Relaxed surfaces of Ti3Pt23Mg2 (Pmmm)

Miller indices refer to the conventional cell with roughly a = 3.9 Å, b = 3.9 Å, c = 27.6 Å. A slab's termination, or an adsorbate's site, needn't be the most stable one. Unless it was free, the lattice is the bulk crystal's, which may come from another functional.

A (117) slab (8 Mg, 92 Pt and 12 Ti atoms), relaxed in RPBE:
112
Lattice="5.6183 0 0 -2.8181 34.1936 0 0 0 21.6857" pbc="T T F"
Mg 2.826 31.016 7.178
Pt -0.011 1.73 7.333
Pt 2.844 1.756 7.331
Pt 4.237 4.083 7.286
Mg 2.823 21.183 7.296
Pt 1.359 28.484 7.349
Pt 0.034 30.933 7.326
Pt 1.412 33.432 7.349
Pt 0.011 6.528 7.405
Pt 2.821 6.526 7.406
Pt 4.219 9.001 7.433
Pt 4.251 13.828 7.422
Pt -1.413 23.728 7.411
Pt 1.42 23.716 7.41
Pt 2.805 26.071 7.36
Pt -1.369 28.505 7.361
Pt -1.372 33.499 7.437
Ti 1.416 4.206 7.462
Pt 1.412 9.02 7.513
Pt -0.016 11.468 7.45
Pt 2.838 11.481 7.453
Pt 0.048 16.243 7.454
Pt 2.829 16.291 7.525
Pt -1.367 18.748 7.482
Pt 1.389 18.696 7.484
Pt 0.025 21.167 7.495
Ti 0 26.101 7.524
Ti 1.41 13.92 7.589
Ti 4.233 2.545 9.5
Ti 2.808 24.497 9.549
Pt 1.419 2.505 9.603
Pt 0.002 4.899 9.617
Pt 2.819 4.894 9.615
Ti 4.212 12.273 9.629
Mg -0.01 29.377 9.613
Pt 2.79 29.362 9.607
Pt -1.417 31.775 9.573
Pt 1.411 31.853 9.619
Pt 2.82 0.137 9.734
Pt -0.001 0.155 9.708
Pt 1.411 7.394 9.725
Pt 4.218 7.424 9.747
Pt 1.396 12.266 9.727
Pt 2.828 14.631 9.709
Pt 0.013 14.672 9.745
Mg 0.012 19.584 9.722
Pt 2.828 19.649 9.714
Pt -1.407 22.106 9.738
Pt 1.411 22.109 9.744
Pt 0.001 24.488 9.704
Pt -1.413 26.887 9.652
Pt 1.405 26.897 9.659
Pt -0.005 9.903 9.834
Pt 2.818 9.909 9.831
Pt -1.384 17.138 9.83
Pt 1.413 17.185 9.832
Pt 0.013 3.289 11.852
Pt 2.808 3.282 11.855
Pt 1.408 5.768 11.939
Pt -1.404 25.28 11.947
Pt 1.397 25.277 11.942
Pt -1.427 30.247 11.855
Pt 1.395 30.201 11.853
Pt 2.795 32.713 11.941
Pt 4.23 0.926 11.959
Pt 4.215 5.797 11.961
Pt 0.008 13.037 11.978
Pt 2.806 13.055 11.952
Pt -1.397 20.498 12.034
Pt 1.403 20.489 12.026
Pt 2.807 22.898 11.982
Pt -0.02 27.737 11.971
Mg 2.796 27.801 11.964
Pt -0.02 32.754 11.977
Ti 1.414 0.919 12.056
Pt 0.006 8.293 12.069
Pt 2.807 8.298 12.07
Pt 4.207 10.687 12.082
Pt 1.397 15.533 12.067
Pt 4.225 15.611 12.112
Pt 0.017 18.023 12.079
Mg 2.818 18.008 12.073
Ti -0.001 22.889 12.137
Ti 1.393 10.647 12.186
Ti 1.398 33.466 14.097
Pt 0.023 1.724 14.236
Pt 2.788 1.711 14.233
Pt 4.214 4.172 14.173
Ti 4.21 8.986 14.224
Pt 4.18 13.887 14.248
Ti 2.808 21.285 14.162
Pt 2.783 26.219 14.191
Pt -1.444 28.637 14.204
Pt 1.419 28.69 14.202
Pt -0.021 31.095 14.161
Pt 2.76 31.143 14.232
Pt 1.407 4.191 14.253
Pt -0.003 6.664 14.281
Pt 2.805 6.665 14.28
Pt 1.396 13.954 14.337
Pt -1.441 18.88 14.325
Pt 1.449 18.901 14.337
Pt 0.003 21.315 14.326
Pt -1.398 23.657 14.274
Pt 1.388 23.67 14.276
Pt -1.443 33.558 14.263
Pt 1.389 9.109 14.4
Pt 2.782 11.436 14.354
Pt 0.018 11.462 14.353
Pt 2.774 16.453 14.36
Mg -0.015 26.202 14.39
Mg -0.018 16.37 14.508

A (117) slab with H added as an adsorbate (1 H, 8 Mg, 92 Pt and 12 Ti atoms), relaxed in RPBE with the first 56 atoms held:
113
Lattice="5.6183 0 0 2.8002 34.1936 0 0 0 21.6857" pbc="T T F"
Mg 2.826 31.016 5.928
Pt 4.237 4.083 6.036
Mg 2.823 21.183 6.046
Pt 5.608 1.73 6.083
Pt 2.844 1.756 6.081
Pt 2.805 26.071 6.11
Pt 4.249 28.505 6.111
Pt 6.978 28.484 6.099
Pt 5.652 30.933 6.076
Pt 7.031 33.432 6.099
Ti 1.416 4.206 6.212
Pt 2.821 6.526 6.156
Pt 5.629 6.528 6.155
Pt 4.219 9.001 6.183
Pt 2.838 11.481 6.203
Pt 5.603 11.468 6.2
Pt 4.251 13.828 6.172
Pt 5.667 16.243 6.204
Pt 4.252 18.748 6.232
Pt 7.007 18.696 6.234
Pt 5.643 21.167 6.245
Pt 4.206 23.728 6.161
Pt 7.039 23.716 6.16
Pt 4.246 33.499 6.187
Pt 1.412 9.02 6.263
Ti 1.41 13.92 6.339
Pt 2.829 16.291 6.275
Ti 5.618 26.101 6.274
Ti 4.233 2.545 8.25
Ti 2.808 24.497 8.299
Pt 4.201 31.775 8.323
Pt 1.419 2.505 8.353
Pt 2.819 4.894 8.365
Pt 5.62 4.899 8.367
Ti 4.212 12.273 8.379
Pt 4.205 26.887 8.402
Pt 7.023 26.897 8.409
Pt 2.79 29.362 8.357
Mg 5.608 29.377 8.363
Pt 7.029 31.853 8.369
Pt 2.82 0.137 8.484
Pt 5.618 0.155 8.458
Pt 1.411 7.394 8.475
Pt 4.218 7.424 8.497
Pt 1.396 12.266 8.477
Pt 2.828 14.631 8.459
Pt 5.632 14.672 8.495
Pt 2.828 19.649 8.464
Mg 5.63 19.584 8.472
Pt 4.212 22.106 8.488
Pt 7.029 22.109 8.494
Pt 5.619 24.488 8.454
Pt 2.818 9.909 8.581
Pt 5.613 9.903 8.584
Pt 4.234 17.138 8.58
Pt 1.413 17.185 8.582
Pt 2.808 3.279 10.605
Pt 5.631 3.284 10.601
Pt 7.012 30.198 10.6
Pt 4.193 30.25 10.602
Pt 4.228 0.92 10.709
Pt 1.406 5.761 10.682
Pt 4.215 5.795 10.71
Pt 2.809 13.047 10.697
Pt 5.63 13.031 10.721
Pt 2.807 22.895 10.726
Pt 4.213 25.279 10.696
Pt 7.013 25.273 10.691
Pt 5.6 27.734 10.722
Mg 2.797 27.802 10.713
Pt 2.792 32.706 10.69
Pt 5.598 32.75 10.725
Ti 1.413 0.915 10.802
Pt 2.807 8.293 10.821
Pt 5.627 8.286 10.82
Pt 4.211 10.681 10.836
Pt 1.409 15.527 10.815
Pt 5.635 18.028 10.83
Pt 4.21 20.485 10.787
Pt 7.018 20.484 10.773
Ti 1.397 10.643 10.93
Pt 4.227 15.608 10.859
Mg 2.822 17.994 10.855
Ti 5.61 22.883 10.883
Ti 7.012 33.467 12.847
Pt 4.214 4.172 12.92
Ti 2.798 21.296 12.909
Pt 2.777 26.218 12.937
Pt 4.173 28.639 12.95
Pt 5.596 31.097 12.915
Pt 2.786 1.708 12.984
Pt 5.642 1.725 12.985
Pt 1.406 4.188 13.009
Pt 2.802 6.659 13.03
Pt 5.618 6.656 13.036
Ti 4.211 8.972 12.972
Pt 4.195 13.87 12.984
Pt 4.209 23.658 13.02
Pt 7.003 23.659 13.019
Pt 7.037 28.698 12.952
Pt 2.759 31.139 12.984
Pt 4.17 33.554 13.01
Pt 1.386 9.106 13.148
Pt 2.79 11.426 13.104
Pt 5.648 11.467 13.103
Pt 1.41 13.954 13.08
Pt 4.171 18.907 13.138
Pt 7.053 18.92 13.087
Pt 5.603 21.315 13.061
Mg 5.6 26.202 13.137
Pt 2.773 16.421 13.176
Mg 5.608 16.37 13.224
H 3.573 17.591 14.216

A (117) slab with H added as an adsorbate (1 H, 8 Mg, 92 Pt and 12 Ti atoms), relaxed in RPBE with the first 56 atoms held:
113
Lattice="5.6183 0 0 2.8002 34.1936 0 0 0 21.6857" pbc="T T F"
Mg 2.826 31.016 5.928
Pt 4.237 4.083 6.036
Mg 2.823 21.183 6.046
Pt 5.608 1.73 6.083
Pt 2.844 1.756 6.081
Pt 2.805 26.071 6.11
Pt 4.249 28.505 6.111
Pt 6.978 28.484 6.099
Pt 5.652 30.933 6.076
Pt 7.031 33.432 6.099
Ti 1.416 4.206 6.212
Pt 2.821 6.526 6.156
Pt 5.629 6.528 6.155
Pt 4.219 9.001 6.183
Pt 2.838 11.481 6.203
Pt 5.603 11.468 6.2
Pt 4.251 13.828 6.172
Pt 5.667 16.243 6.204
Pt 4.252 18.748 6.232
Pt 7.007 18.696 6.234
Pt 5.643 21.167 6.245
Pt 4.206 23.728 6.161
Pt 7.039 23.716 6.16
Pt 4.246 33.499 6.187
Pt 1.412 9.02 6.263
Ti 1.41 13.92 6.339
Pt 2.829 16.291 6.275
Ti 5.618 26.101 6.274
Ti 4.233 2.545 8.25
Ti 2.808 24.497 8.299
Pt 4.201 31.775 8.323
Pt 1.419 2.505 8.353
Pt 2.819 4.894 8.365
Pt 5.62 4.899 8.367
Ti 4.212 12.273 8.379
Pt 4.205 26.887 8.402
Pt 7.023 26.897 8.409
Pt 2.79 29.362 8.357
Mg 5.608 29.377 8.363
Pt 7.029 31.853 8.369
Pt 2.82 0.137 8.484
Pt 5.618 0.155 8.458
Pt 1.411 7.394 8.475
Pt 4.218 7.424 8.497
Pt 1.396 12.266 8.477
Pt 2.828 14.631 8.459
Pt 5.632 14.672 8.495
Pt 2.828 19.649 8.464
Mg 5.63 19.584 8.472
Pt 4.212 22.106 8.488
Pt 7.029 22.109 8.494
Pt 5.619 24.488 8.454
Pt 2.818 9.909 8.581
Pt 5.613 9.903 8.584
Pt 4.234 17.138 8.58
Pt 1.413 17.185 8.582
Pt 2.808 3.279 10.605
Pt 5.631 3.283 10.601
Pt 7.012 30.2 10.6
Pt 4.194 30.252 10.602
Pt 4.228 0.921 10.709
Pt 1.405 5.761 10.682
Pt 4.214 5.794 10.71
Pt 2.807 13.044 10.696
Pt 5.626 13.028 10.721
Pt 2.81 22.896 10.725
Pt 4.216 25.278 10.696
Pt 7.017 25.272 10.689
Pt 5.601 27.736 10.721
Mg 2.798 27.802 10.713
Pt 2.792 32.707 10.691
Pt 5.598 32.75 10.726
Ti 1.414 0.915 10.803
Pt 2.805 8.291 10.822
Pt 5.625 8.284 10.821
Pt 4.209 10.679 10.836
Pt 1.402 15.52 10.804
Pt 5.641 18.029 10.834
Pt 4.22 20.491 10.785
Pt 7.025 20.483 10.776
Ti 1.396 10.641 10.932
Pt 4.224 15.608 10.858
Mg 2.82 17.997 10.863
Ti 5.62 22.883 10.882
Ti 7.013 33.468 12.848
Pt 4.213 4.171 12.922
Ti 2.81 21.304 12.908
Pt 2.782 26.217 12.937
Pt 5.597 31.097 12.917
Pt 2.786 1.707 12.986
Pt 5.642 1.724 12.987
Pt 1.406 4.187 13.012
Pt 2.8 6.656 13.031
Pt 5.616 6.654 13.037
Ti 4.208 8.972 12.972
Pt 4.183 13.872 12.986
Pt 4.222 23.652 13.018
Pt 7.013 23.659 13.019
Pt 4.175 28.64 12.95
Pt 7.039 28.699 12.952
Pt 2.76 31.14 12.986
Pt 4.171 33.554 13.012
Pt 1.382 9.102 13.15
Pt 2.785 11.422 13.107
Pt 5.641 11.464 13.104
Pt 1.399 13.942 13.079
Pt 4.195 18.898 13.126
Pt 7.064 18.918 13.133
Pt 5.623 21.309 13.063
Mg 5.604 26.202 13.132
Pt 2.785 16.396 13.172
Mg 5.61 16.371 13.229
H 2.828 17.932 14.085

A (117) slab with H added as an adsorbate (1 H, 8 Mg, 92 Pt and 12 Ti atoms), relaxed in RPBE with the first 56 atoms held:
113
Lattice="5.6183 0 0 2.8002 34.1936 0 0 0 21.6857" pbc="T T F"
Mg 2.826 31.016 5.928
Pt 4.237 4.083 6.036
Mg 2.823 21.183 6.046
Pt 5.608 1.73 6.083
Pt 2.844 1.756 6.081
Pt 2.805 26.071 6.11
Pt 4.249 28.505 6.111
Pt 6.978 28.484 6.099
Pt 5.652 30.933 6.076
Pt 7.031 33.432 6.099
Ti 1.416 4.206 6.212
Pt 2.821 6.526 6.156
Pt 5.629 6.528 6.155
Pt 4.219 9.001 6.183
Pt 2.838 11.481 6.203
Pt 5.603 11.468 6.2
Pt 4.251 13.828 6.172
Pt 5.667 16.243 6.204
Pt 4.252 18.748 6.232
Pt 7.007 18.696 6.234
Pt 5.643 21.167 6.245
Pt 4.206 23.728 6.161
Pt 7.039 23.716 6.16
Pt 4.246 33.499 6.187
Pt 1.412 9.02 6.263
Ti 1.41 13.92 6.339
Pt 2.829 16.291 6.275
Ti 5.618 26.101 6.274
Ti 4.233 2.545 8.25
Ti 2.808 24.497 8.299
Pt 4.201 31.775 8.323
Pt 1.419 2.505 8.353
Pt 2.819 4.894 8.365
Pt 5.62 4.899 8.367
Ti 4.212 12.273 8.379
Pt 4.205 26.887 8.402
Pt 7.023 26.897 8.409
Pt 2.79 29.362 8.357
Mg 5.608 29.377 8.363
Pt 7.029 31.853 8.369
Pt 2.82 0.137 8.484
Pt 5.618 0.155 8.458
Pt 1.411 7.394 8.475
Pt 4.218 7.424 8.497
Pt 1.396 12.266 8.477
Pt 2.828 14.631 8.459
Pt 5.632 14.672 8.495
Pt 2.828 19.649 8.464
Mg 5.63 19.584 8.472
Pt 4.212 22.106 8.488
Pt 7.029 22.109 8.494
Pt 5.619 24.488 8.454
Pt 2.818 9.909 8.581
Pt 5.613 9.903 8.584
Pt 4.234 17.138 8.58
Pt 1.413 17.185 8.582
Pt 2.809 3.275 10.604
Pt 5.631 3.28 10.6
Pt 7.012 30.198 10.6
Pt 4.193 30.25 10.601
Pt 4.229 0.917 10.709
Pt 1.405 5.756 10.68
Pt 4.214 5.79 10.708
Pt 5.637 13.039 10.731
Pt 2.816 13.054 10.707
Pt 2.809 22.9 10.729
Pt 4.215 25.282 10.696
Pt 7.016 25.275 10.69
Pt 5.6 27.736 10.72
Mg 2.798 27.802 10.713
Pt 2.792 32.704 10.69
Pt 5.598 32.747 10.725
Ti 1.414 0.912 10.802
Pt 2.805 8.29 10.821
Pt 5.623 8.28 10.817
Pt 4.214 10.684 10.829
Pt 1.401 15.531 10.82
Mg 2.817 18.012 10.821
Pt 5.635 18.023 10.831
Pt 4.222 20.501 10.78
Pt 7.02 20.492 10.774
Ti 1.396 10.638 10.93
Pt 4.217 15.614 10.873
Ti 5.617 22.894 10.887
Ti 7.012 33.465 12.848
Pt 4.213 4.162 12.92
Ti 2.809 21.284 12.911
Pt 2.78 26.218 12.941
Pt 4.174 28.638 12.95
Pt 5.597 31.093 12.916
Pt 2.786 1.701 12.985
Pt 5.642 1.718 12.986
Pt 1.406 4.179 13.008
Pt 2.8 6.643 13.026
Pt 5.615 6.64 13.033
Ti 4.206 8.967 12.97
Pt 4.212 13.847 13.027
Pt 4.218 23.663 13.024
Pt 7.008 23.669 13.025
Pt 7.039 28.696 12.951
Pt 2.759 31.136 12.984
Pt 4.172 33.549 13.011
Pt 1.373 9.078 13.148
Pt 2.794 11.377 13.105
Pt 5.649 11.438 13.104
Pt 1.355 13.918 13.113
Pt 4.173 18.899 13.075
Pt 7.064 18.918 13.084
Pt 5.617 21.321 13.072
Mg 5.603 26.205 13.136
Mg 5.603 16.378 13.241
Pt 2.779 16.504 13.158
H 2.788 14.718 13.858

A (117) slab with H added as an adsorbate (1 H, 8 Mg, 92 Pt and 12 Ti atoms), relaxed in RPBE with the first 56 atoms held:
113
Lattice="5.6183 0 0 2.8002 34.1936 0 0 0 21.6857" pbc="T T F"
Mg 2.826 31.016 5.928
Pt 4.237 4.083 6.036
Mg 2.823 21.183 6.046
Pt 5.608 1.73 6.083
Pt 2.844 1.756 6.081
Pt 2.805 26.071 6.11
Pt 4.249 28.505 6.111
Pt 6.978 28.484 6.099
Pt 5.652 30.933 6.076
Pt 7.031 33.432 6.099
Ti 1.416 4.206 6.212
Pt 2.821 6.526 6.156
Pt 5.629 6.528 6.155
Pt 4.219 9.001 6.183
Pt 2.838 11.481 6.203
Pt 5.603 11.468 6.2
Pt 4.251 13.828 6.172
Pt 5.667 16.243 6.204
Pt 4.252 18.748 6.232
Pt 7.007 18.696 6.234
Pt 5.643 21.167 6.245
Pt 4.206 23.728 6.161
Pt 7.039 23.716 6.16
Pt 4.246 33.499 6.187
Pt 1.412 9.02 6.263
Ti 1.41 13.92 6.339
Pt 2.829 16.291 6.275
Ti 5.618 26.101 6.274
Ti 4.233 2.545 8.25
Ti 2.808 24.497 8.299
Pt 4.201 31.775 8.323
Pt 1.419 2.505 8.353
Pt 2.819 4.894 8.365
Pt 5.62 4.899 8.367
Ti 4.212 12.273 8.379
Pt 4.205 26.887 8.402
Pt 7.023 26.897 8.409
Pt 2.79 29.362 8.357
Mg 5.608 29.377 8.363
Pt 7.029 31.853 8.369
Pt 2.82 0.137 8.484
Pt 5.618 0.155 8.458
Pt 1.411 7.394 8.475
Pt 4.218 7.424 8.497
Pt 1.396 12.266 8.477
Pt 2.828 14.631 8.459
Pt 5.632 14.672 8.495
Pt 2.828 19.649 8.464
Mg 5.63 19.584 8.472
Pt 4.212 22.106 8.488
Pt 7.029 22.109 8.494
Pt 5.619 24.488 8.454
Pt 2.818 9.909 8.581
Pt 5.613 9.903 8.584
Pt 4.234 17.138 8.58
Pt 1.413 17.185 8.582
Pt 2.809 3.283 10.603
Pt 5.631 3.287 10.601
Pt 7.013 30.202 10.598
Pt 4.197 30.251 10.603
Pt 4.229 0.924 10.708
Pt 1.406 5.764 10.682
Pt 4.215 5.798 10.71
Pt 2.806 13.049 10.698
Pt 5.626 13.031 10.724
Pt 2.808 22.914 10.73
Pt 4.205 25.31 10.707
Pt 7.022 25.296 10.692
Pt 5.6 27.742 10.731
Mg 2.796 27.804 10.724
Pt 2.796 32.711 10.69
Pt 5.601 32.753 10.723
Ti 1.415 0.918 10.801
Pt 2.806 8.296 10.822
Pt 5.625 8.287 10.82
Pt 4.208 10.683 10.834
Pt 1.397 15.524 10.81
Mg 2.817 18.009 10.822
Pt 5.636 18.023 10.828
Pt 4.22 20.503 10.781
Pt 7.022 20.492 10.773
Ti 1.393 10.645 10.932
Pt 4.225 15.611 10.861
Ti 5.618 22.905 10.882
Ti 7.016 33.474 12.849
Pt 4.214 4.178 12.92
Ti 2.809 21.279 12.905
Pt 4.169 28.656 12.946
Pt 7.041 28.729 12.948
Pt 5.596 31.105 12.916
Pt 2.788 1.718 12.982
Pt 5.644 1.73 12.984
Pt 1.407 4.193 13.011
Pt 2.801 6.662 13.031
Pt 5.617 6.659 13.036
Ti 4.211 8.982 12.973
Pt 4.181 13.883 12.989
Pt 4.228 23.653 13.019
Pt 7.007 23.659 13.024
Pt 2.779 26.2 13.027
Pt 2.758 31.164 12.988
Pt 4.181 33.562 13.009
Pt 1.386 9.107 13.149
Pt 2.781 11.434 13.104
Pt 5.638 11.464 13.104
Pt 1.396 13.956 13.085
Pt 2.769 16.45 13.106
Pt 4.177 18.879 13.072
Pt 7.066 18.903 13.084
Pt 5.618 21.311 13.069
Mg 5.607 26.212 13.154
Mg 5.597 16.372 13.253
H 2.624 26.618 14.547

A (117) slab with OH added as an adsorbate (1 H, 8 Mg, 1 O, 92 Pt and 12 Ti atoms), relaxed in RPBE with the first 56 atoms held:
114
Lattice="5.6183 0 0 2.8002 34.1936 0 0 0 21.6857" pbc="T T F"
Mg 2.826 31.016 5.928
Pt 4.237 4.083 6.036
Mg 2.823 21.183 6.046
Pt 5.608 1.73 6.083
Pt 2.844 1.756 6.081
Pt 2.805 26.071 6.11
Pt 4.249 28.505 6.111
Pt 6.978 28.484 6.099
Pt 5.652 30.933 6.076
Pt 7.031 33.432 6.099
Ti 1.416 4.206 6.212
Pt 2.821 6.526 6.156
Pt 5.629 6.528 6.155
Pt 4.219 9.001 6.183
Pt 2.838 11.481 6.203
Pt 5.603 11.468 6.2
Pt 4.251 13.828 6.172
Pt 5.667 16.243 6.204
Pt 4.252 18.748 6.232
Pt 7.007 18.696 6.234
Pt 5.643 21.167 6.245
Pt 4.206 23.728 6.161
Pt 7.039 23.716 6.16
Pt 4.246 33.499 6.187
Pt 1.412 9.02 6.263
Ti 1.41 13.92 6.339
Pt 2.829 16.291 6.275
Ti 5.618 26.101 6.274
Ti 4.233 2.545 8.25
Ti 2.808 24.497 8.299
Pt 4.201 31.775 8.323
Pt 1.419 2.505 8.353
Pt 2.819 4.894 8.365
Pt 5.62 4.899 8.367
Ti 4.212 12.273 8.379
Pt 4.205 26.887 8.402
Pt 7.023 26.897 8.409
Pt 2.79 29.362 8.357
Mg 5.608 29.377 8.363
Pt 7.029 31.853 8.369
Pt 2.82 0.137 8.484
Pt 5.618 0.155 8.458
Pt 1.411 7.394 8.475
Pt 4.218 7.424 8.497
Pt 1.396 12.266 8.477
Pt 2.828 14.631 8.459
Pt 5.632 14.672 8.495
Pt 2.828 19.649 8.464
Mg 5.63 19.584 8.472
Pt 4.212 22.106 8.488
Pt 7.029 22.109 8.494
Pt 5.619 24.488 8.454
Pt 2.818 9.909 8.581
Pt 5.613 9.903 8.584
Pt 4.234 17.138 8.58
Pt 1.413 17.185 8.582
Pt 2.807 3.273 10.6
Pt 5.628 3.279 10.597
Pt 4.193 30.249 10.602
Pt 7.012 30.197 10.6
Pt 4.227 0.916 10.712
Pt 1.405 5.762 10.674
Pt 4.212 5.795 10.697
Pt 5.623 13.034 10.717
Pt 2.806 13.051 10.693
Pt 2.808 22.894 10.731
Pt 4.215 25.277 10.697
Pt 7.016 25.271 10.69
Pt 5.6 27.733 10.721
Mg 2.798 27.799 10.713
Pt 2.792 32.704 10.691
Pt 5.597 32.747 10.726
Ti 1.412 0.912 10.802
Pt 2.827 8.297 10.837
Pt 5.622 8.279 10.805
Pt 4.21 10.674 10.819
Pt 1.397 15.525 10.811
Mg 2.817 18.007 10.823
Pt 5.636 18.022 10.828
Pt 4.221 20.495 10.784
Pt 7.021 20.486 10.777
Ti 1.39 10.627 10.889
Pt 4.225 15.614 10.86
Ti 5.617 22.887 10.886
Ti 7.012 33.459 12.848
Pt 4.208 4.163 12.911
Ti 2.808 21.275 12.912
Pt 2.78 26.212 12.94
Pt 4.174 28.634 12.95
Pt 5.597 31.091 12.915
Pt 2.784 1.706 12.985
Pt 5.641 1.725 12.986
Pt 1.4 4.182 13.011
Pt 2.787 6.629 13.001
Pt 5.609 6.635 13.003
Pt 4.177 13.887 12.987
Pt 4.219 23.653 13.024
Pt 7.008 23.66 13.026
Pt 7.039 28.693 12.951
Pt 2.758 31.136 12.985
Pt 4.17 33.551 13.01
Pt 1.365 9.111 13.083
Pt 2.766 11.447 13.063
Pt 5.633 11.473 13.067
Pt 1.393 13.957 13.088
Pt 2.769 16.448 13.107
Pt 4.176 18.876 13.074
Pt 7.065 18.9 13.087
Pt 5.618 21.31 13.075
Mg 5.602 26.2 13.136
Mg 5.597 16.374 13.252
Ti 4.198 9.005 13.419
O 4.11 8.973 15.219
H 3.43 8.752 15.873

A (117) slab (8 Mg, 92 Pt and 12 Ti atoms), relaxed in RPBE with the first 56 atoms held:
112
Lattice="5.6183 0 0 2.8002 34.1936 0 0 0 21.6857" pbc="T T F"
Mg 2.826 31.016 5.928
Pt 4.237 4.083 6.036
Mg 2.823 21.183 6.046
Pt 5.608 1.73 6.083
Pt 2.844 1.756 6.081
Pt 2.805 26.071 6.11
Pt 4.249 28.505 6.111
Pt 6.978 28.484 6.099
Pt 5.652 30.933 6.076
Pt 7.031 33.432 6.099
Ti 1.416 4.206 6.212
Pt 2.821 6.526 6.156
Pt 5.629 6.528 6.155
Pt 4.219 9.001 6.183
Pt 2.838 11.481 6.203
Pt 5.603 11.468 6.2
Pt 4.251 13.828 6.172
Pt 5.667 16.243 6.204
Pt 4.252 18.748 6.232
Pt 7.007 18.696 6.234
Pt 5.643 21.167 6.245
Pt 4.206 23.728 6.161
Pt 7.039 23.716 6.16
Pt 4.246 33.499 6.187
Pt 1.412 9.02 6.263
Ti 1.41 13.92 6.339
Pt 2.829 16.291 6.275
Ti 5.618 26.101 6.274
Ti 4.233 2.545 8.25
Ti 2.808 24.497 8.299
Pt 4.201 31.775 8.323
Pt 1.419 2.505 8.353
Pt 2.819 4.894 8.365
Pt 5.62 4.899 8.367
Ti 4.212 12.273 8.379
Pt 4.205 26.887 8.402
Pt 7.023 26.897 8.409
Pt 2.79 29.362 8.357
Mg 5.608 29.377 8.363
Pt 7.029 31.853 8.369
Pt 2.82 0.137 8.484
Pt 5.618 0.155 8.458
Pt 1.411 7.394 8.475
Pt 4.218 7.424 8.497
Pt 1.396 12.266 8.477
Pt 2.828 14.631 8.459
Pt 5.632 14.672 8.495
Pt 2.828 19.649 8.464
Mg 5.63 19.584 8.472
Pt 4.212 22.106 8.488
Pt 7.029 22.109 8.494
Pt 5.619 24.488 8.454
Pt 2.818 9.909 8.581
Pt 5.613 9.903 8.584
Pt 4.234 17.138 8.58
Pt 1.413 17.185 8.582
Pt 2.809 3.278 10.605
Pt 5.63 3.283 10.602
Pt 7.012 30.199 10.6
Pt 4.193 30.25 10.602
Pt 4.228 0.92 10.709
Pt 1.405 5.761 10.683
Pt 4.214 5.794 10.71
Pt 2.807 13.045 10.697
Pt 5.627 13.027 10.724
Pt 2.808 22.894 10.731
Pt 4.214 25.278 10.697
Pt 7.015 25.271 10.69
Pt 5.6 27.734 10.721
Mg 2.797 27.8 10.714
Pt 2.793 32.706 10.691
Pt 5.598 32.749 10.726
Ti 1.413 0.914 10.804
Pt 2.806 8.292 10.819
Pt 5.625 8.283 10.817
Pt 4.209 10.68 10.834
Pt 1.398 15.521 10.81
Mg 2.817 18.004 10.823
Pt 5.637 18.019 10.829
Pt 4.221 20.494 10.783
Pt 7.021 20.484 10.776
Ti 1.393 10.641 10.933
Pt 4.226 15.608 10.861
Ti 5.617 22.886 10.887
Ti 7.014 33.465 12.847
Pt 4.213 4.173 12.92
Ti 2.809 21.273 12.911
Pt 2.778 26.214 12.939
Pt 5.596 31.094 12.916
Pt 2.786 1.71 12.984
Pt 5.641 1.725 12.986
Pt 1.405 4.189 13.008
Pt 2.8 6.658 13.028
Pt 5.615 6.656 13.034
Ti 4.21 8.978 12.974
Pt 4.181 13.877 12.989
Pt 4.22 23.651 13.025
Pt 7.008 23.66 13.026
Pt 4.173 28.635 12.95
Pt 7.037 28.696 12.952
Pt 2.758 31.138 12.984
Pt 4.172 33.554 13.012
Pt 1.385 9.104 13.144
Pt 2.782 11.428 13.102
Pt 5.638 11.459 13.103
Pt 1.397 13.951 13.086
Pt 2.769 16.444 13.105
Pt 4.177 18.873 13.075
Pt 7.066 18.897 13.088
Pt 5.619 21.308 13.073
Mg 5.601 26.2 13.136
Mg 5.597 16.368 13.252
